Relaxed structures: Ag(111) on Sr-ended SrHfO3(010) (orthorhombic perovskite structure)

The metal film is strained to fit the substrate, and the learned potential PET-MAD placed it. DFT then relaxed the substrate's upper half and the film's two nearest planes, with the rest of the film rigid.

The substrate's slab alone (12 Hf, 36 O and 12 Sr atoms), relaxed in r2SCAN+rVV10:
60
Lattice="5.7537 0 0 0 17.3432 0 0 0 27.3824" pbc="T T F"
O 1.549 1.549 5.503
O 1.328 4.439 5.5
O 1.549 7.33 5.503
O 1.328 10.22 5.5
O 1.549 13.111 5.503
O 1.328 16.001 5.5
Hf 0.057 2.867 5.801
Hf 2.821 5.758 5.801
Hf 0.057 8.648 5.801
Hf 2.821 11.539 5.801
Hf 0.057 14.429 5.801
Hf 2.821 17.32 5.801
O 4.392 1.367 6.042
O 4.238 4.258 6.043
O 4.392 7.149 6.042
O 4.238 10.039 6.043
O 4.392 12.93 6.042
O 4.238 15.82 6.043
O 2.471 0.087 7.725
Sr 2.909 2.738 7.725
O 0.405 2.977 7.725
Sr 5.721 5.629 7.725
O 2.471 5.868 7.725
Sr 2.909 8.519 7.725
O 0.405 8.758 7.725
Sr 5.721 11.41 7.725
O 2.471 11.649 7.725
Sr 2.909 14.3 7.725
O 0.405 14.539 7.725
Sr 5.721 17.191 7.725
O 4.568 1.202 9.552
O 4.065 4.093 9.552
O 4.568 6.984 9.552
O 4.065 9.874 9.552
O 4.568 12.765 9.552
O 4.065 15.655 9.552
Hf 2.861 0.028 9.819
Hf 0.018 2.92 9.819
Hf 2.861 5.809 9.819
Hf 0.018 8.701 9.819
Hf 2.861 11.59 9.819
Hf 0.018 14.482 9.819
O 1.714 1.733 10.037
O 1.167 4.623 10.038
O 1.714 7.514 10.037
O 1.167 10.404 10.038
O 1.714 13.295 10.037
O 1.167 16.185 10.038
Sr 5.637 0.222 11.658
Sr 2.996 3.112 11.658
Sr 5.637 6.003 11.658
Sr 2.996 8.893 11.658
Sr 5.637 11.784 11.658
Sr 2.996 14.674 11.658
O 5.417 2.755 11.81
O 3.22 5.645 11.81
O 5.417 8.536 11.81
O 3.22 11.426 11.81
O 5.417 14.317 11.81
O 3.22 17.207 11.81

The strained film alone (56 Ag atoms), relaxed in r2SCAN+rVV10:
56
Lattice="5.7537 0 0 0 17.3432 0 0 0 27.3824" pbc="T T F"
Ag 0.627 0.862 14.094
Ag 3.504 0.862 14.094
Ag 2.271 3.339 14.094
Ag 5.148 3.339 14.094
Ag 1.038 5.817 14.094
Ag 3.915 5.817 14.094
Ag 2.682 8.295 14.094
Ag 5.559 8.295 14.094
Ag 1.449 10.772 14.094
Ag 4.326 10.772 14.094
Ag 0.216 13.25 14.094
Ag 3.093 13.25 14.094
Ag 1.86 15.727 14.094
Ag 4.737 15.727 14.094
Ag 2.034 1.7 16.444
Ag 4.911 1.7 16.444
Ag 0.801 4.178 16.444
Ag 3.678 4.178 16.444
Ag 2.445 6.656 16.444
Ag 5.322 6.655 16.444
Ag 1.212 9.133 16.444
Ag 4.089 9.133 16.444
Ag 2.856 11.611 16.444
Ag 5.733 11.611 16.444
Ag 1.623 14.088 16.444
Ag 4.5 14.088 16.444
Ag 0.39 16.566 16.444
Ag 3.267 16.566 16.444
Ag 1.817 0.048 18.775
Ag 4.694 0.048 18.775
Ag 0.584 2.525 18.775
Ag 3.461 2.525 18.775
Ag 2.228 5.003 18.775
Ag 5.105 5.003 18.775
Ag 0.995 7.48 18.775
Ag 3.872 7.48 18.775
Ag 2.639 9.958 18.775
Ag 5.516 9.958 18.775
Ag 1.406 12.435 18.775
Ag 4.283 12.435 18.775
Ag 0.173 14.913 18.775
Ag 3.05 14.913 18.775
Ag 0.447 0.873 21.128
Ag 3.324 0.873 21.128
Ag 2.091 3.351 21.128
Ag 4.968 3.351 21.128
Ag 0.858 5.829 21.128
Ag 3.735 5.829 21.128
Ag 2.502 8.306 21.128
Ag 5.379 8.306 21.128
Ag 1.269 10.784 21.128
Ag 4.146 10.784 21.128
Ag 0.036 13.261 21.128
Ag 2.913 13.261 21.128
Ag 1.68 15.739 21.128
Ag 4.557 15.739 21.128
